Relaxed point defects in VLiCu2Se4 (P-42m)

Each is one defect in a periodic cell, named by the atoms that it adds and removes. Nearby atoms may have rearranged, and its site needn't be the most stable one. Unless it was free, the lattice is the bulk crystal's, which may come from another functional.

One Se vacancy (Cu16Li8Se31V8), relaxed in r2SCAN+rVV10:
63
Lattice="0 0 12.1509 0 -11.0103 -6.0754 11.0103 0 6.0754" pbc="T T T"
Li 0.333 -10.678 -3.197
Se 4.157 -9.665 -1.343
Se 1.345 -6.853 -1.343
V 5.475 -11.005 0.034
V 0.006 -5.535 0.034
Cu 8.232 -10.976 0.065
Cu 5.473 -8.258 0.064
Cu 2.752 -5.538 0.064
V 5.51 -5.5 0.068
Cu 0.034 -2.778 0.065
Se 1.266 -9.745 1.312
Se 6.798 -9.687 1.434
Se 1.323 -4.212 1.434
Se 4.183 -6.828 1.456
Li 5.33 -10.931 3.073
Li 0.08 -5.68 3.073
Li 10.973 -5.562 3.057
Li 5.542 -5.468 3.097
Li 5.449 -0.037 3.057
Se 9.648 -9.708 4.609
Se 1.302 -1.363 4.609
Se 4.07 -9.545 4.782
Se 1.465 -6.94 4.782
Se 6.843 -6.823 4.769
Se 4.188 -4.167 4.769
Se 9.699 -4.178 4.753
Se 6.833 -1.311 4.753
Cu 10.96 -8.3 6.024
Cu 2.71 -0.05 6.024
V 5.377 -10.944 6.104
Cu 2.46 -10.682 6.114
Cu 0.328 -8.55 6.114
V 0.066 -5.633 6.104
V 5.533 -5.477 6.148
Cu 8.274 -5.495 6.127
Cu 5.515 -2.736 6.127
Cu 5.504 -8.217 6.152
Cu 2.793 -5.506 6.152
Se 6.81 -9.706 7.465
Se 9.676 -6.889 7.452
Se 1.304 -4.2 7.465
Se 6.881 -4.13 7.492
Se 4.122 -1.335 7.452
Se 9.807 -1.204 7.514
Se 4.222 -6.789 7.558
Li 5.573 -5.437 9.19
Se 9.65 -9.667 10.73
Se 1.343 -1.361 10.73
Se 9.703 -4.364 10.798
Se 6.647 -1.308 10.798
Se 6.827 -6.853 10.858
Se 4.157 -4.183 10.858
Cu 11.007 -2.831 12.071
Cu 8.179 -0.003 12.071
V 10.962 -0.048 12.054
Cu 8.307 -5.635 12.272
Cu 5.375 -2.703 12.272
Se 9.614 -1.397 13.381
Se 9.843 -7.082 13.514
Se 6.861 -4.149 13.546
Se 3.929 -1.168 13.514
Li 10.927 -0.084 15.085
V 10.928 -0.082 18.011
